Relaxed structures from a DFT study of Si on Hf's site in a stack of monoclinic HfO2(010) between W(110) electrodes with 5.6 more O per nm²

They can include metastable forms and reference structures, such as a clean host or a free molecule. Learned potentials proposed many of the starting structures, and made any amorphous part.

A periodic cell (Hf56O124W75), relaxed in r2SCAN:
255
Lattice="10.59 0 0 -1.6816 10.0883 0 -0.566 0.2273 30.3975" pbc="T T T"
W 2.476 0.923 0.043
W 2.911 6.222 -0.003
W 5.62 6.899 0.031
W 10.424 0.133 0.141
W 2.629 3.552 0.064
W 0.202 5.547 0.083
W 3.026 8.868 0.082
W 6.344 0.511 2.158
W 9.047 1.184 2.223
W 3.912 2.525 2.228
W 6.595 3.197 2.173
W 9.29 3.864 2.197
W 1.402 4.536 2.241
W 4.126 5.218 2.212
W 6.832 5.891 2.162
W -1.066 6.574 2.205
W 1.635 7.224 2.246
W 4.39 7.918 2.167
W 7.093 8.579 2.189
W -0.782 9.25 2.241
W 1.94 9.913 2.209
W 1.166 1.864 2.264
W 5.1 1.528 4.422
W 7.802 2.189 4.447
W -0.09 2.872 4.447
W 2.643 3.542 4.442
W 5.362 4.213 4.434
W 2.904 6.231 4.425
W 5.606 6.898 4.436
W 8.313 7.572 4.437
W 3.163 8.931 4.438
W 5.862 9.588 4.448
W 10.25 0.169 4.459
W 2.375 0.848 4.452
W 8.062 4.879 4.455
W 0.163 5.557 4.456
W 0.44 8.249 4.466
W 1.128 1.85 6.625
W 3.869 2.539 6.64
W 1.388 4.545 6.638
W 6.326 0.502 6.722
W 9.046 1.184 6.717
W 6.558 3.208 6.696
W 9.275 3.863 6.718
W 4.113 5.219 6.676
W 6.835 5.88 6.669
W -1.068 6.558 6.727
W 1.682 7.262 6.673
W 4.354 7.91 6.691
W 7.099 8.579 6.7
W -0.801 9.244 6.712
W 1.97 9.956 6.671
W 2.332 0.887 8.827
W 2.482 3.547 8.759
W 0.172 5.616 8.841
W 5.545 6.912 8.774
W 0.587 8.315 8.8
W 5.857 9.588 8.841
W 10.307 0.196 8.905
W 5.01 1.623 8.933
W 7.727 2.15 8.893
W 5.253 4.254 8.915
W -0.069 2.903 8.974
W 7.95 4.827 8.981
W 2.719 6.109 8.953
W 8.228 7.513 9.028
W 3.14 9.024 9.035
O -0.47 7.15 10.143
O 4.941 8.281 10.206
O -0.774 4.492 10.269
O 5.161 5.652 10.509
O 8.14 8.952 10.516
O 5.199 0.472 10.632
O 7.803 0.768 10.581
O 7.72 3.413 10.59
O 1.872 8.608 10.644
O -0.324 1.551 10.675
O 7.754 6.218 10.693
O 4.833 3.099 10.793
O 2.508 0.864 10.855
O 2.574 6.232 10.97
Hf 6.483 2.08 11.586
Hf 1.342 2.179 11.707
Hf 3.634 4.667 11.716
Hf 6.051 7.123 11.707
Hf 0.898 7.147 11.773
Hf 8.499 4.793 12.048
Hf 7.616 10.172 12.036
Hf 2.222 10.061 12.149
O 1.723 3.986 12.493
O 6.046 8.91 12.667
O 6.86 3.795 12.843
O 0.645 8.86 12.823
O -0.638 6.166 12.913
O 4.69 6.222 12.989
O 0.145 1.208 13.135
O 5.374 1.225 13.157
O 8.03 1.314 13.191
O 7.302 6.251 13.208
O 2.721 1.322 13.294
O 9.606 3.702 13.361
O 1.87 6.401 13.406
O 3.327 8.826 13.444
O 4.181 3.8 13.525
O 8.559 8.887 13.495
Hf 0.626 4.884 14.156
Hf 5.866 4.867 14.247
Hf 5.003 9.925 14.18
Hf -0.33 9.934 14.263
Hf 8.57 7.183 14.631
Hf 4.096 2.126 14.713
Hf 9.391 2.114 14.665
Hf 3.285 7.147 14.652
O 0.607 3.131 15.254
O -0.307 8.194 15.327
O 5.057 8.195 15.262
O 5.828 3.162 15.378
O 2.666 0.7 15.741
O 7.966 0.714 15.688
O -0.784 5.732 15.667
O 7.146 5.768 15.707
O 0.007 0.727 15.775
O 5.33 0.693 15.764
O 1.85 5.704 15.76
O 4.498 5.767 15.754
O 8.498 3.182 16.108
O 2.374 8.191 16.128
O 7.668 8.198 16.141
O 3.2 3.159 16.187
Hf 1.455 2.115 16.827
Hf 6.758 2.092 16.824
Hf 0.632 7.123 16.793
Hf 5.92 7.154 16.807
Hf 8.499 4.911 17.229
Hf 2.354 9.931 17.248
Hf 3.199 4.911 17.256
Hf 7.646 9.936 17.252
O 1.456 3.843 17.917
O 6.777 3.844 17.911
O 0.621 8.871 17.904
O 5.9 8.896 17.892
O -0.677 6.278 18.238
O 0.17 1.233 18.287
O 5.466 1.24 18.282
O 4.628 6.289 18.276
O 2.818 1.235 18.364
O 8.116 1.239 18.364
O 1.976 6.293 18.367
O 7.275 6.291 18.357
O 4.108 3.849 18.748
O 9.394 3.842 18.722
O 3.263 8.896 18.747
O 8.542 8.895 18.75
Hf 0.535 4.89 19.398
Hf 5.845 4.889 19.401
Hf -0.289 9.934 19.397
Hf 5.001 9.944 19.41
Hf 4.089 2.114 19.844
Hf 3.252 7.163 19.843
Hf 8.539 7.165 19.848
Hf 9.386 2.119 19.854
O 0.527 3.157 20.493
O 5.828 3.16 20.508
O -0.304 8.201 20.489
O 5.002 8.215 20.502
O 2.662 0.708 20.868
O 7.958 0.719 20.891
O -0.829 5.767 20.934
O 1.814 5.774 20.853
O 7.107 5.786 20.873
O 0.013 0.726 20.985
O 5.314 0.727 20.968
O 4.473 5.779 20.951
O 3.155 3.16 21.3
O 8.456 3.169 21.316
O 2.342 8.215 21.329
O 7.648 8.216 21.358
Hf 1.436 2.095 22.004
Hf 6.734 2.109 22.015
Hf 0.606 7.149 21.985
Hf 5.902 7.176 22.007
Hf 3.177 4.907 22.398
Hf 8.471 4.916 22.427
Hf 2.357 9.95 22.44
Hf 7.631 9.954 22.469
O 1.442 3.845 23.057
O 6.74 3.85 23.096
O 0.604 8.882 23.116
O 5.893 8.9 23.142
O 0.147 1.218 23.539
O 2.802 1.249 23.481
O 5.451 1.245 23.512
O -0.696 6.321 23.453
O 1.975 6.305 23.481
O 4.617 6.326 23.474
O 7.266 6.306 23.548
O 8.086 1.245 23.557
O 4.103 3.873 23.846
O 9.367 3.843 23.864
O 3.26 8.896 23.931
O 8.51 8.893 23.987
Hf 0.527 4.912 24.523
Hf 5.834 4.934 24.551
Hf -0.321 9.887 24.571
Hf 4.96 9.928 24.637
Hf 3.991 2.172 25.003
Hf 3.27 7.146 25.032
Hf 9.29 2.151 25.062
Hf 8.535 7.162 25.106
O 0.405 3.207 25.628
O 5.643 3.297 25.739
O 4.942 8.239 25.836
O -0.379 8.255 25.83
O 1.868 5.758 25.935
O 2.537 0.772 25.953
O 7.148 5.764 26.048
O 7.822 0.77 26.093
O -0.788 5.761 26.055
O 4.51 5.788 26.126
O 5.176 0.889 26.292
O 2.959 3.216 26.349
O 8.21 3.248 26.36
O 2.267 8.307 26.391
O -0.195 0.867 26.494
O 7.498 8.263 26.562
Hf 0.766 7.006 27.137
Hf 6.568 2.338 27.242
Hf 5.965 6.97 27.208
Hf 1.231 2.341 27.276
Hf 2.027 10.001 27.439
Hf 7.359 9.967 27.636
Hf 3.475 4.722 27.691
Hf 8.839 4.767 27.694
O -0.53 3.17 28.286
O 2.403 6.357 28.406
O 2.306 1.055 28.452
O 1.895 3.801 28.488
O -0.27 5.961 28.485
O 7.488 1.044 28.632
O 4.777 3.066 28.55
O 7.653 6.34 28.617
O 0.983 8.578 28.608
O 7.277 3.721 28.695
O 5.033 5.805 28.692
O 5.919 8.404 28.812
O -1.847 9.068 29.005
O 3.376 10.25 29.036
W 4.567 1.799 30.35
W -0.557 3.023 30.272
W 7.771 7.709 30.28
W -0.153 8.499 30.326
W 5.381 9.85 30.303
W 7.395 2.376 30.383
W 4.79 4.411 30.36
W 7.549 5.068 30.362
